CsRb2Na3P2 (R-3m)

This crystal was derived from Cs3Na3As2 (R-3m; itself a constructed crystal) by replacing 66.7% of the Cs by Rb in an ordered pattern, then replacing As by P.

How was it computed?
Our DFT code relaxed the cell in HSE06, with our DFT code's soft PAW datasets, plane waves to 420 eV, Gaussian smearing of 0.02 eV. A copy was also relaxed with r2SCAN (our DFT code), the machine-learned potential MACE-MPA-0 and revTPSS (VASP).

Computing times, on virtual CPUs of a shared AMD EPYC server
Method | k-points | One run
HSE06 (our DFT code) | 5×5×5 | 40 s on 4 CPUs
r2SCAN (our DFT code) | 5×5×5 | 44 s on 1 CPU
revTPSS (VASP) | 5×5×5 | not given
r2SCANh (VASP) | 3×3×3 | not given
MACE-MPA-0 | n/a | under 1 s on 1 CPU
One run is the wall time to compute the 8-atom cell from scratch, at fixed geometry with those k-points, plus any analysis of its bands, orbitals and charges, which differs between methods. Semilocal runs correct the energies, forces and stresses of r2SCANh (VASP) for a coarse k-mesh, and a single run's time leaves them out.

The formation energy's elemental references include orthorhombic P.

Where are the atoms?
The crystal is trigonal (R-3m). Its primitive cell in fractional coordinates:
a, b, c = 6.455, 6.455, 8.884 Å; α, β, γ = 90°, 111.3°, 120°
Na 0.5 0.5 0.5
Na 0 0 0.5
Na 0.5 0 0.5
P 0.5021 0.2511 0.7532
P 0.4979 0.7489 0.2468
Cs 0 0 0
Rb 0.7813 0.3906 0.1719
Rb 0.2187 0.6094 0.8281

What is known of its stability?
At 0 K, HSE06 finds a vibration that is very soft or unstable.

What does the calculation predict?
Property | HSE06 | r2SCAN | MACE-MPA-0 | revTPSS
Band gap (eV) | 0.81 | 0.65 | n/a | 0.36
Formation energy (eV/atom) | −0.252 | −0.346 | −0.210 | −0.258
Volume per atom (Å³) | 36.38 | 36.25 | 37.28 | 36.77
Bulk modulus (GPa) | n/a | n/a | 11 | n/a
Harmonic-mean electron mass (m_e) | n/a | 0.168 | n/a | n/a
Shear modulus (GPa) | n/a | n/a | 6 | n/a

In HSE06 the gap is indirect. Local-orbital PBEsol+D3(BJ) in the program SIESTA disagrees on the volume per atom, giving 32.19 Å³.